Relaxed structures from a DFT study of F on C's site at the Si core of the basal 30° Shockley partial in SiC (P63mc)

They can include metastable forms and reference structures, such as a clean host or a free molecule. Learned potentials proposed many of the starting structures, and made any amorphous part.

The defect in the dipole's cell (C447FSi448, net moment 1 μB), relaxed in r2SCAN:
896
Lattice="19.1785 -20.1684 -0.681 18.2296 20.1684 0.7312 0 0 12.3107" pbc="T T T"
Si 11.868 0.264 0.048
Si 17.146 0.311 0.034
Si 20.822 -2.198 0.134
C 15.395 -0.331 0.089
C 17.266 -17.957 0.194
Si 20.833 -17.332 0.195
C 20.9 -5.352 0.24
Si 19.108 -4.729 0.23
C 19.055 -2.833 0.16
C 24.457 -2.785 0.178
Si 15.492 -2.22 0.195
Si 26.244 -2.104 0.197
C 15.549 -15.436 0.295
C 20.886 -15.442 0.25
Si 19.112 -14.81 0.264
C 19.141 -12.914 0.295
C 24.502 -12.925 0.313
Si 15.584 -12.291 0.333
Si 20.925 -12.289 0.293
C 15.593 -10.406 0.331
C 20.933 -10.397 0.303
Si 17.37 -9.773 0.305
Si 22.715 -9.761 0.321
C 17.363 -7.88 0.286
C 22.708 -7.859 0.313
Si 15.584 -7.262 0.302
Si 20.92 -7.243 0.282
C 15.564 -5.377 0.274
C 26.293 -5.284 0.343
Si 13.783 -4.757 0.314
Si 24.484 -4.684 0.27
C 13.743 -2.864 0.278
Si 10.25 -2.319 0.338
C 13.804 -12.906 0.376
C 10.258 -10.389 0.435
C 26.289 -10.401 0.379
Si 12.038 -9.775 0.383
Si 28.072 -9.766 0.443
C 12.035 -7.893 0.361
Si 10.254 -7.286 0.422
Si 26.29 -7.202 0.381
C 10.251 -5.414 0.424
C 28.07 -7.852 0.464
Si 8.48 -4.785 0.497
Si 29.89 -4.677 0.51
C 8.487 -2.906 0.536
C 31.666 -5.34 0.58
C 29.93 -2.744 0.553
Si 4.998 -2.221 0.649
Si 8.667 0.247 0.592
C 3.22 -2.844 0.662
Si 31.74 -2.165 0.666
C 5.073 -0.327 0.747
C 31.792 -0.269 0.81
Si 3.324 0.313 0.775
Si 35.413 0.321 0.832
C 3.424 2.203 0.872
Si 7.049 2.788 0.937
Si 30.012 0.43 0.963
C 8.847 2.115 0.988
Si 33.735 2.844 0.968
C 7.089 4.685 0.994
Si 5.303 5.339 0.963
Si 7.112 7.862 1.037
C 30.193 2.302 1.083
Si 10.698 5.296 1.12
Si 32.014 5.371 1.085
C 10.69 7.211 1.12
Si 28.477 3.023 1.191
C 28.485 4.862 1.196
C 26.704 7.309 1.244
Si 12.473 7.852 1.202
Si 28.487 7.908 1.185
C 12.465 9.753 1.21
Si 24.927 10.401 1.233
C 24.93 12.282 1.227
Si 12.47 12.928 1.237
C 24.985 2.267 1.343
C 12.497 4.683 1.258
C 23.177 4.76 1.333
Si 16.077 5.348 1.328
Si 21.4 5.376 1.349
Si 26.702 5.437 1.258
C 16.053 7.245 1.283
C 21.382 7.267 1.314
Si 17.828 7.876 1.305
Si 23.152 7.901 1.291
C 17.819 9.765 1.292
C 23.149 9.779 1.27
Si 14.248 10.39 1.257
Si 19.597 10.399 1.293
C 14.252 12.293 1.274
C 19.605 12.292 1.299
Si 17.829 12.915 1.305
Si 23.16 12.909 1.272
C 17.854 14.804 1.333
C 23.175 14.792 1.301
Si 16.083 15.438 1.329
Si 21.411 15.431 1.335
C 14.34 2.189 1.424
C 19.705 2.216 1.434
Si 12.524 2.785 1.354
Si 17.917 2.836 1.43
Si 23.214 2.872 1.387
C 17.865 4.726 1.361
C 16.132 17.333 1.39
Si 17.922 17.963 1.41
C 23.338 -0.294 1.541
Si 19.807 0.321 1.539
Si 25.06 0.37 1.47
C 17.997 19.859 1.492
C 18.059 -0.322 1.577
Si 14.452 0.297 1.602
C 19.929 -17.959 1.719
Si 18.164 -17.329 1.74
C 16.395 -2.847 1.734
C 21.737 -2.82 1.693
Si 18.152 -2.211 1.687
Si 23.51 -2.178 1.685
C 12.663 -0.353 1.696
C 18.213 -15.44 1.798
Si 16.444 -14.807 1.833
Si 21.792 -14.815 1.798
C 21.819 -12.915 1.829
Si 18.251 -12.291 1.839
Si 23.607 -12.292 1.849
C 18.261 -10.402 1.843
Si 20.04 -9.768 1.839
C 20.032 -7.871 1.823
Si 18.249 -7.253 1.817
C 18.227 -5.365 1.781
C 23.588 -5.329 1.811
Si 16.443 -4.74 1.795
Si 21.787 -4.716 1.772
C 27.21 -2.708 1.812
Si 12.829 -2.235 1.809
C 16.47 -12.914 1.863
Si 12.926 -12.273 1.927
C 12.93 -10.397 1.915
C 23.611 -10.394 1.866
Si 14.704 -9.772 1.873
Si 25.395 -9.756 1.907
C 14.696 -7.881 1.851
C 25.391 -7.842 1.909
Si 12.915 -7.267 1.888
Si 23.601 -7.226 1.854
C 12.895 -5.38 1.87
Si 11.115 -4.759 1.946
Si 27.194 -4.643 1.893
Si 9.365 -9.773 1.983
C 9.363 -7.898 1.967
Si 7.59 -7.276 2.026
Si 28.968 -7.216 2.017
C 7.599 -5.4 2.047
C 28.979 -5.303 2.026
C 11.068 -2.833 1.952
Si 5.84 -4.749 2.105
Si 32.579 -4.714 2.141
Si 7.666 -2.259 2.117
Si 29.044 -2.136 2.123
C 5.877 -2.856 2.162
C 32.625 -2.812 2.202
Si 2.348 -2.208 2.211
C 7.826 -0.367 2.195
Si 34.425 -2.198 2.251
C 2.418 -0.313 2.29
C 34.495 -0.302 2.35
Si 0.664 0.319 2.311
Si 6.025 0.287 2.276
Si 32.726 0.34 2.386
C 6.125 2.175 2.443
Si 4.343 2.82 2.428
C 29.25 -0.281 2.524
Si 27.622 0.556 2.462
C 32.838 2.226 2.505
C 4.394 4.714 2.486
Si 9.78 2.727 2.619
Si 31.094 2.883 2.605
C 9.791 4.645 2.623
C 31.125 4.766 2.642
Si 8 5.31 2.557
C 8.008 7.222 2.581
Si 9.793 7.85 2.648
C 27.608 2.38 2.738
Si 29.372 5.437 2.721
C 29.377 7.308 2.72
C 9.788 9.756 2.672
Si 11.57 10.393 2.738
Si 25.838 2.931 2.85
C 25.823 4.801 2.815
Si 13.395 5.328 2.798
C 13.376 7.23 2.757
C 24.041 7.287 2.828
Si 15.154 7.865 2.808
Si 20.493 7.886 2.85
Si 25.815 7.91 2.788
C 15.144 9.759 2.802
C 20.486 9.771 2.831
C 25.815 9.782 2.767
Si 16.926 10.394 2.827
Si 22.262 10.404 2.813
C 11.57 12.303 2.761
C 16.932 12.292 2.838
C 22.269 12.292 2.813
Si 15.152 12.917 2.823
Si 20.496 12.915 2.838
C 11.606 2.135 2.896
C 22.35 2.233 2.943
C 15.191 4.712 2.868
C 20.524 4.737 2.9
Si 18.744 5.361 2.893
Si 24.049 5.403 2.856
C 18.72 7.255 2.851
C 15.176 14.811 2.85
C 20.518 14.802 2.867
Si 18.75 15.436 2.882
C 18.796 17.33 2.938
C 26.04 -0.243 3.023
C 17.037 2.205 2.979
Si 15.239 2.823 2.952
Si 20.572 2.849 2.96
C 15.403 -0.336 3.133
C 20.696 -0.311 3.098
Si 17.149 0.309 3.091
Si 22.439 0.338 3.057
C 19.052 -2.834 3.24
Si 20.817 -2.199 3.213
C 17.266 -17.957 3.27
Si 20.834 -17.333 3.27
C 20.887 -15.442 3.327
Si 19.112 -14.81 3.341
C 15.565 -5.377 3.349
C 20.899 -5.353 3.319
Si 19.107 -4.729 3.308
Si 24.481 -4.688 3.35
C 13.744 -2.868 3.335
C 24.449 -2.785 3.26
Si 15.493 -2.224 3.26
Si 26.235 -2.118 3.283
Si 11.792 0.254 3.296
C 15.551 -15.435 3.374
C 19.14 -12.914 3.373
C 24.499 -12.923 3.39
Si 15.586 -12.289 3.411
Si 20.925 -12.29 3.37
C 15.594 -10.404 3.406
C 20.933 -10.398 3.38
Si 17.37 -9.773 3.383
Si 22.715 -9.762 3.398
C 12.035 -7.893 3.439
C 17.364 -7.88 3.362
C 22.708 -7.86 3.39
Si 15.584 -7.262 3.38
Si 20.92 -7.244 3.36
C 26.285 -5.296 3.422
Si 13.784 -4.759 3.387
C 13.807 -12.901 3.458
C 10.257 -10.386 3.516
C 26.289 -10.402 3.456
Si 12.038 -9.775 3.461
Si 28.072 -9.767 3.519
C 28.069 -7.852 3.538
Si 10.254 -7.287 3.491
Si 26.287 -7.209 3.458
C 10.249 -5.416 3.495
Si 8.477 -4.791 3.586
Si 29.896 -4.696 3.604
C 8.475 -2.917 3.647
Si 10.23 -2.317 3.599
C 31.674 -5.348 3.657
C 3.222 -2.844 3.733
C 29.937 -2.801 3.661
Si 5 -2.221 3.717
Si 31.748 -2.184 3.757
C 5.082 -0.326 3.79
Si 3.328 0.312 3.831
Si 8.594 0.262 3.841
C 31.858 -0.292 3.929
Si 35.412 0.322 3.905
C 3.426 2.202 3.946
Si 30.107 0.356 4.04
Si 7.035 2.803 4.021
Si 33.737 2.845 4.047
Si 5.299 5.344 4.042
C 8.812 2.138 4.085
C 30.203 2.246 4.14
C 7.081 4.695 4.073
Si 7.111 7.861 4.114
C 10.218 -0.507 4.161
Si 10.7 5.296 4.194
Si 32.02 5.379 4.17
C 10.691 7.211 4.196
Si 28.474 2.937 4.261
C 12.503 4.687 4.329
C 28.485 4.81 4.265
Si 26.71 5.421 4.336
C 26.709 7.3 4.32
Si 12.473 7.851 4.279
Si 28.487 7.912 4.266
C 12.466 9.753 4.286
C 23.15 9.779 4.348
Si 14.249 10.389 4.334
Si 24.927 10.402 4.312
C 24.93 12.283 4.304
Si 12.474 12.924 4.314
Si 23.16 12.91 4.347
C 24.99 2.266 4.41
Si 12.537 2.795 4.426
C 17.863 4.724 4.44
C 23.179 4.757 4.41
Si 16.075 5.347 4.406
Si 21.402 5.375 4.426
C 16.052 7.244 4.36
C 21.383 7.267 4.391
Si 17.827 7.875 4.382
Si 23.153 7.899 4.369
C 17.818 9.765 4.368
Si 19.597 10.399 4.371
C 14.254 12.29 4.352
C 19.604 12.293 4.376
Si 17.828 12.915 4.382
C 17.853 14.805 4.41
C 23.176 14.793 4.373
Si 16.082 15.439 4.404
Si 21.412 15.432 4.409
Si 25.1 0.374 4.522
C 14.357 2.19 4.496
C 19.7 2.215 4.514
Si 17.913 2.835 4.51
Si 23.217 2.869 4.46
C 16.132 17.335 4.461
Si 17.922 17.964 4.485
C 23.354 -0.287 4.597
Si 19.792 0.319 4.619
C 17.996 19.859 4.565
C 18.038 -0.321 4.658
Si 14.537 0.296 4.664
C 19.932 -17.961 4.796
Si 18.165 -17.331 4.818
Si 21.786 -4.716 4.85
C 16.384 -2.844 4.813
C 21.734 -2.82 4.77
Si 18.144 -2.21 4.766
Si 23.504 -2.173 4.762
C 12.848 -0.368 4.752
C 18.214 -15.441 4.876
Si 16.444 -14.809 4.913
Si 21.788 -14.811 4.876
C 16.47 -12.915 4.942
C 21.817 -12.914 4.907
Si 18.251 -12.292 4.918
Si 23.606 -12.293 4.928
C 18.26 -10.403 4.921
C 23.61 -10.396 4.944
Si 20.039 -9.768 4.917
C 14.707 -7.896 4.929
C 20.031 -7.872 4.901
Si 18.247 -7.254 4.896
Si 23.6 -7.229 4.931
C 12.929 -5.42 4.948
C 18.224 -5.365 4.859
C 23.585 -5.334 4.888
Si 16.438 -4.739 4.873
C 27.198 -2.732 4.888
Si 12.875 -2.262 4.883
Si 12.924 -12.278 5.007
C 12.929 -10.4 4.994
Si 14.708 -9.78 4.951
Si 25.394 -9.76 4.985
C 9.366 -7.89 5.046
C 25.39 -7.847 4.987
Si 12.931 -7.288 4.966
Si 11.155 -4.838 5.021
Si 27.191 -4.659 4.97
C 11.168 -3.009 5.022
Si 9.366 -9.77 5.062
Si 7.589 -7.277 5.106
Si 28.966 -7.229 5.096
C 7.591 -5.405 5.127
C 28.975 -5.326 5.106
Si 5.83 -4.756 5.183
Si 32.587 -4.727 5.219
C 5.844 -2.869 5.242
Si 7.603 -2.251 5.199
Si 29.025 -2.15 5.198
C 32.642 -2.832 5.281
Si 2.356 -2.209 5.287
Si 34.438 -2.204 5.329
C 7.614 -0.358 5.295
C 2.437 -0.313 5.364
C 34.53 -0.309 5.433
Si 0.674 0.317 5.386
Si 5.928 0.303 5.367
C 29.163 -0.269 5.528
Si 32.778 0.327 5.466
C 6.1 2.189 5.523
Si 4.332 2.832 5.508
C 32.848 2.217 5.583
C 4.387 4.721 5.565
Si 8.002 5.31 5.634
Si 9.799 2.74 5.686
Si 31.095 2.859 5.67
C 9.796 4.652 5.7
C 31.125 4.747 5.714
C 8.008 7.222 5.659
Si 9.793 7.848 5.725
C 9.788 9.754 5.748
C 27.588 2.375 5.799
Si 29.37 5.419 5.786
C 13.374 7.227 5.835
C 29.377 7.296 5.792
C 25.816 9.781 5.844
Si 11.571 10.39 5.815
C 11.571 12.297 5.837
C 10.244 -0.516 5.901
Si 25.834 2.931 5.918
C 15.189 4.711 5.949
C 25.82 4.8 5.892
Si 13.393 5.324 5.879
Si 24.05 5.403 5.933
C 18.721 7.255 5.928
C 24.041 7.286 5.906
Si 15.154 7.863 5.886
Si 20.494 7.885 5.927
Si 25.818 7.906 5.865
C 15.145 9.756 5.879
C 20.487 9.771 5.909
Si 16.927 10.392 5.904
Si 22.263 10.404 5.891
C 16.934 12.289 5.916
C 22.27 12.293 5.89
Si 15.156 12.912 5.9
Si 20.497 12.915 5.916
C 15.183 14.804 5.928
C 20.52 14.802 5.944
C 11.637 2.153 5.956
C 22.355 2.231 6.019
Si 15.235 2.821 6.033
Si 20.576 2.848 6.037
C 20.527 4.736 5.977
Si 18.745 5.36 5.97
Si 18.753 15.436 5.958
C 18.801 17.331 6.013
C 25.946 -0.284 6.053
Si 22.447 0.336 6.121
C 17.035 2.205 6.061
C 15.395 -0.331 6.245
C 20.7 -0.312 6.169
Si 11.869 0.264 6.203
Si 17.145 0.31 6.19
Si 27.592 0.554 6.158
C 17.269 -17.96 6.349
C 19.052 -2.835 6.315
C 24.432 -2.8 6.337
Si 20.817 -2.2 6.29
Si 26.209 -2.138 6.345
Si 20.833 -17.333 6.35
C 20.886 -15.443 6.406
Si 19.112 -14.811 6.42
Si 20.925 -12.29 6.448
C 17.363 -7.881 6.442
Si 20.92 -7.244 6.438
C 15.564 -5.377 6.43
C 20.899 -5.354 6.396
Si 19.107 -4.73 6.385
Si 24.475 -4.696 6.428
C 13.743 -2.864 6.433
Si 15.493 -2.22 6.351
C 15.55 -15.442 6.454
C 13.802 -12.917 6.538
C 19.141 -12.915 6.451
C 24.501 -12.927 6.468
Si 15.582 -12.295 6.491
C 15.592 -10.409 6.487
C 20.933 -10.398 6.458
C 26.287 -10.404 6.534
Si 12.037 -9.777 6.54
Si 17.369 -9.775 6.461
Si 22.715 -9.762 6.476
C 12.034 -7.894 6.517
C 22.708 -7.86 6.469
Si 15.583 -7.263 6.458
Si 26.286 -7.214 6.537
C 26.282 -5.304 6.501
Si 13.783 -4.757 6.47
Si 10.25 -2.319 6.494
C 10.257 -10.393 6.592
Si 28.071 -9.772 6.596
C 28.067 -7.863 6.616
Si 10.254 -7.286 6.578
C 10.251 -5.414 6.58
C 31.679 -5.361 6.733
Si 8.48 -4.785 6.653
Si 29.9 -4.714 6.672
C 8.487 -2.906 6.691
C 29.949 -2.821 6.715
Si 8.666 0.248 6.747
C 3.22 -2.844 6.817
Si 4.998 -2.221 6.804
Si 31.762 -2.204 6.823
C 5.072 -0.327 6.902
Si 3.323 0.312 6.929
C 31.887 -0.31 6.981
Si 35.428 0.318 6.984
C 3.424 2.202 7.027
Si 30.146 0.323 7.07
C 8.847 2.115 7.144
Si 7.049 2.787 7.092
Si 33.736 2.838 7.127
C 7.089 4.685 7.149
Si 5.302 5.338 7.119
C 30.198 2.222 7.206
Si 7.111 7.86 7.193
Si 28.477 2.96 7.324
C 28.489 4.819 7.338
Si 10.698 5.296 7.275
Si 32.011 5.355 7.252
C 10.69 7.21 7.275
Si 28.488 7.901 7.342
C 12.497 4.683 7.413
Si 26.71 5.418 7.411
C 16.053 7.244 7.437
C 26.708 7.296 7.398
Si 12.473 7.85 7.357
Si 23.154 7.897 7.446
C 12.466 9.75 7.364
C 17.819 9.763 7.446
C 23.15 9.777 7.426
Si 14.251 10.386 7.412
Si 19.598 10.398 7.448
Si 24.927 10.399 7.39
C 14.257 12.286 7.429
C 24.929 12.281 7.383
Si 12.476 12.915 7.391
Si 23.16 12.909 7.427
C 24.995 2.253 7.484
Si 12.524 2.785 7.51
Si 23.223 2.866 7.538
C 17.865 4.725 7.517
C 23.181 4.754 7.487
Si 16.077 5.348 7.484
Si 21.404 5.373 7.504
C 21.384 7.265 7.469
Si 17.828 7.874 7.46
C 19.606 12.291 7.454
Si 17.831 12.913 7.459
C 17.858 14.802 7.487
C 23.175 14.792 7.456
Si 16.088 15.433 7.482
Si 21.411 15.431 7.489
C 16.143 17.329 7.538
Si 25.058 0.35 7.594
C 14.34 2.188 7.579
C 19.706 2.215 7.591
Si 17.918 2.836 7.587
Si 17.928 17.962 7.562
C 18.008 19.857 7.643
C 18.059 -0.322 7.734
C 23.329 -0.298 7.681
Si 19.807 0.32 7.696
Si 18.152 -2.211 7.844
Si 23.501 -2.18 7.843
Si 14.452 0.297 7.758
C 19.93 -17.961 7.875
Si 18.165 -17.332 7.897
C 18.227 -5.366 7.937
Si 21.784 -4.718 7.929
C 16.395 -2.847 7.89
C 21.73 -2.823 7.85
C 12.663 -0.353 7.851
C 18.214 -15.442 7.954
Si 16.445 -14.811 7.99
Si 21.792 -14.815 7.954
C 16.471 -12.918 8.019
C 21.819 -12.916 7.985
Si 18.251 -12.292 7.995
Si 23.606 -12.293 8.005
C 18.26 -10.404 7.998
C 23.611 -10.395 8.022
Si 14.702 -9.775 8.028
Si 20.039 -9.768 7.994
C 14.695 -7.884 8.006
C 20.032 -7.872 7.979
Si 12.914 -7.268 8.043
Si 18.249 -7.254 7.973
Si 23.6 -7.229 8.012
C 12.896 -5.381 8.026
C 23.585 -5.334 7.97
Si 16.443 -4.741 7.95
Si 27.192 -4.662 8.043
C 27.209 -2.733 7.952
Si 12.829 -2.235 7.965
Si 12.922 -12.282 8.083
C 12.927 -10.403 8.07
Si 9.365 -9.776 8.138
Si 25.395 -9.759 8.065
C 9.363 -7.9 8.123
C 25.391 -7.845 8.069
Si 11.115 -4.759 8.102
C 11.068 -2.833 8.108
Si 7.59 -7.276 8.181
Si 28.966 -7.238 8.17
C 7.599 -5.4 8.202
C 28.976 -5.34 8.175
Si 29.058 -2.194 8.245
Si 5.839 -4.75 8.26
Si 32.594 -4.74 8.293
C 5.876 -2.856 8.317
C 32.661 -2.847 8.347
Si 7.665 -2.259 8.273
Si 2.349 -2.209 8.367
Si 34.448 -2.209 8.402
C 7.826 -0.367 8.35
C 2.419 -0.314 8.447
Si 6.024 0.287 8.431
C 34.536 -0.315 8.507
Si 0.666 0.317 8.468
Si 32.78 0.314 8.539
Si 27.636 0.531 8.515
C 29.272 -0.341 8.582
C 6.124 2.175 8.598
Si 4.343 2.82 8.584
C 4.394 4.713 8.642
C 32.843 2.201 8.663
Si 8 5.309 8.713
C 8.007 7.221 8.737
Si 9.78 2.726 8.774
Si 31.076 2.8 8.767
C 9.791 4.645 8.779
C 31.114 4.71 8.803
Si 9.792 7.848 8.804
C 9.787 9.753 8.827
C 27.621 2.353 8.884
Si 29.367 5.403 8.872
C 13.376 7.229 8.912
C 29.376 7.285 8.873
Si 25.818 7.901 8.942
C 25.816 9.776 8.921
Si 11.571 10.387 8.893
C 11.573 12.292 8.916
Si 25.856 2.912 8.995
C 15.191 4.712 9.023
C 25.828 4.787 8.967
Si 13.395 5.327 8.954
Si 18.745 5.36 9.048
Si 24.055 5.396 9.01
C 18.721 7.254 9.006
C 24.043 7.282 8.984
Si 15.155 7.863 8.964
Si 20.493 7.884 9.004
C 15.146 9.755 8.957
C 20.486 9.77 8.986
Si 16.928 10.391 8.982
Si 22.262 10.403 8.968
C 16.937 12.286 8.993
C 22.269 12.291 8.968
Si 15.159 12.907 8.978
Si 20.497 12.914 8.994
C 15.189 14.798 9.005
C 20.519 14.801 9.023
Si 18.752 15.434 9.037
C 26.02 -0.248 9.115
C 11.606 2.135 9.052
C 17.038 2.205 9.135
C 22.359 2.231 9.097
Si 15.239 2.823 9.107
Si 20.578 2.847 9.115
C 20.527 4.736 9.055
C 18.797 17.329 9.094
Si 17.15 0.309 9.248
Si 22.451 0.336 9.21
C 15.404 -0.335 9.289
C 20.703 -0.311 9.255
C 17.267 -17.961 9.427
Si 20.835 -17.334 9.426
C 19.053 -2.834 9.397
C 24.452 -2.786 9.413
Si 15.493 -2.224 9.416
Si 20.818 -2.199 9.371
Si 26.239 -2.105 9.413
C 15.55 -15.441 9.528
C 20.887 -15.443 9.483
Si 19.113 -14.811 9.496
C 19.141 -12.915 9.528
C 24.499 -12.923 9.546
Si 20.926 -12.29 9.525
C 20.933 -10.398 9.536
Si 17.369 -9.775 9.538
C 17.363 -7.881 9.518
C 22.708 -7.861 9.547
Si 15.584 -7.263 9.535
Si 20.92 -7.244 9.517
C 15.565 -5.378 9.504
C 20.899 -5.353 9.476
Si 13.784 -4.759 9.542
Si 19.107 -4.729 9.465
Si 24.483 -4.685 9.505
C 13.744 -2.868 9.49
Si 11.792 0.254 9.452
C 13.805 -12.913 9.609
Si 15.583 -12.293 9.565
C 15.592 -10.408 9.561
C 26.288 -10.403 9.613
Si 12.037 -9.777 9.615
Si 22.715 -9.762 9.555
C 12.034 -7.895 9.594
Si 10.254 -7.288 9.646
Si 26.29 -7.206 9.617
C 26.29 -5.29 9.582
C 10.257 -10.392 9.669
Si 28.072 -9.77 9.676
C 28.069 -7.857 9.697
C 10.249 -5.417 9.65
Si 8.477 -4.791 9.741
Si 29.912 -4.745 9.736
C 29.991 -2.883 9.747
C 31.691 -5.373 9.812
C 8.475 -2.917 9.802
Si 10.23 -2.317 9.754
C 3.221 -2.844 9.889
Si 5 -2.221 9.873
Si 31.791 -2.227 9.887
C 5.082 -0.327 9.946
Si 3.328 0.312 9.988
Si 8.593 0.262 9.996
C 31.911 -0.34 10.056
Si 35.419 0.316 10.068
C 3.427 2.202 10.102
Si 30.124 0.148 10.184
C 8.812 2.138 10.24
Si 7.035 2.803 10.177
Si 33.735 2.838 10.203
C 7.081 4.695 10.229
Si 5.299 5.343 10.197
C 10.218 -0.507 10.316
C 30.178 2.122 10.335
Si 10.699 5.296 10.35
Si 32.013 5.361 10.321
Si 7.111 7.86 10.27
Si 28.47 2.899 10.424
C 28.488 4.784 10.422
C 10.691 7.21 10.352
Si 12.473 7.85 10.435
Si 28.487 7.903 10.417
C 12.467 9.75 10.443
C 12.503 4.687 10.484
Si 26.712 5.409 10.49
C 16.052 7.243 10.516
C 21.383 7.265 10.546
C 26.711 7.291 10.475
Si 17.828 7.874 10.538
Si 23.153 7.899 10.522
C 17.819 9.763 10.524
C 23.15 9.778 10.502
Si 14.252 10.383 10.49
Si 19.598 10.398 10.526
Si 24.927 10.401 10.465
C 14.261 12.281 10.507
C 19.606 12.291 10.532
C 24.93 12.282 10.459
Si 12.482 12.908 10.469
Si 17.83 12.912 10.538
Si 23.16 12.909 10.502
C 23.175 14.793 10.529
C 25.007 2.267 10.566
Si 12.537 2.795 10.581
Si 23.228 2.867 10.614
C 17.864 4.724 10.595
C 23.181 4.755 10.565
Si 16.076 5.347 10.562
Si 21.404 5.373 10.581
C 17.856 14.802 10.567
Si 16.085 15.433 10.562
Si 21.411 15.431 10.565
C 16.136 17.329 10.622
Si 17.924 17.961 10.644
Si 25.128 0.375 10.671
C 14.357 2.19 10.651
C 19.704 2.215 10.668
Si 17.915 2.834 10.665
C 18.001 19.857 10.727
C 18.043 -0.321 10.814
C 23.375 -0.285 10.755
F 27.962 0.2 10.76
Si 14.537 0.296 10.82
Si 19.799 0.32 10.775
C 21.741 -2.817 10.926
Si 18.145 -2.209 10.922
Si 23.516 -2.17 10.917
C 12.848 -0.368 10.908
C 19.932 -17.961 10.953
Si 18.165 -17.332 10.974
C 18.214 -15.441 11.031
Si 21.789 -14.811 11.032
C 18.224 -5.365 11.015
C 23.589 -5.33 11.045
Si 16.438 -4.739 11.028
Si 21.789 -4.714 11.006
C 16.385 -2.843 10.968
C 27.241 -2.677 11.028
Si 12.875 -2.262 11.038
Si 16.444 -14.809 11.065
C 16.47 -12.915 11.096
C 21.818 -12.913 11.063
Si 18.251 -12.291 11.072
Si 23.606 -12.293 11.083
C 12.929 -10.399 11.147
C 18.26 -10.403 11.076
C 23.611 -10.394 11.1
Si 14.708 -9.779 11.106
Si 20.039 -9.768 11.072
Si 25.396 -9.757 11.142
C 14.707 -7.896 11.084
C 20.031 -7.872 11.057
C 25.392 -7.843 11.145
Si 12.931 -7.288 11.121
Si 18.247 -7.253 11.051
Si 23.601 -7.226 11.088
C 12.929 -5.42 11.103
Si 27.207 -4.634 11.121
Si 12.923 -12.278 11.157
Si 9.366 -9.771 11.215
C 9.366 -7.891 11.2
Si 11.155 -4.838 11.176
C 11.168 -3.009 11.177
Si 29.139 -2.147 11.224
Si 7.589 -7.277 11.26
Si 28.968 -7.226 11.253
C 7.591 -5.405 11.282
C 28.982 -5.319 11.257
Si 5.83 -4.756 11.339
Si 32.587 -4.73 11.379
C 5.844 -2.869 11.397
C 32.639 -2.836 11.445
Si 7.603 -2.251 11.354
Si 2.355 -2.209 11.445
Si 34.434 -2.205 11.488
C 7.614 -0.358 11.451
C 2.436 -0.313 11.523
Si 0.672 0.317 11.546
Si 5.928 0.303 11.522
C 34.516 -0.309 11.595
Si 32.756 0.326 11.618
C 6.1 2.189 11.679
C 32.842 2.215 11.736
Si 4.332 2.832 11.664
C 4.388 4.721 11.72
Si 9.799 2.74 11.841
Si 31.084 2.842 11.826
Si 8.002 5.31 11.79
C 8.008 7.222 11.815
C 9.796 4.652 11.856
C 31.12 4.738 11.864
Si 29.369 5.419 11.937
C 29.376 7.296 11.945
Si 9.793 7.848 11.882
C 9.788 9.755 11.906
C 27.582 2.433 12.011
Si 13.393 5.324 12.035
C 13.374 7.227 11.992
Si 15.154 7.863 12.043
Si 25.816 7.907 12.017
C 15.145 9.756 12.037
C 25.816 9.781 11.997
Si 11.571 10.39 11.972
Si 22.263 10.404 12.046
C 11.572 12.298 11.994
C 22.27 12.293 12.046
C 10.244 -0.516 12.056
C 11.637 2.153 12.111
Si 25.827 2.947 12.086
C 15.189 4.711 12.104
C 20.527 4.737 12.132
C 25.812 4.813 12.051
Si 18.745 5.36 12.125
Si 24.045 5.409 12.088
C 18.721 7.255 12.084
C 24.038 7.291 12.061
Si 20.493 7.885 12.082
C 20.487 9.771 12.064
Si 16.927 10.392 12.06
C 16.934 12.288 12.072
Si 15.156 12.911 12.056
Si 20.497 12.915 12.071
C 15.183 14.803 12.085
C 20.52 14.802 12.1
Si 18.752 15.436 12.116
C 17.035 2.205 12.216
C 22.36 2.232 12.174
Si 15.235 2.822 12.188
Si 20.578 2.848 12.191
C 18.799 17.33 12.173
C 20.71 -0.31 12.326
C 25.961 -0.244 12.271
Si 22.461 0.338 12.278
Si 27.609 0.628 12.342
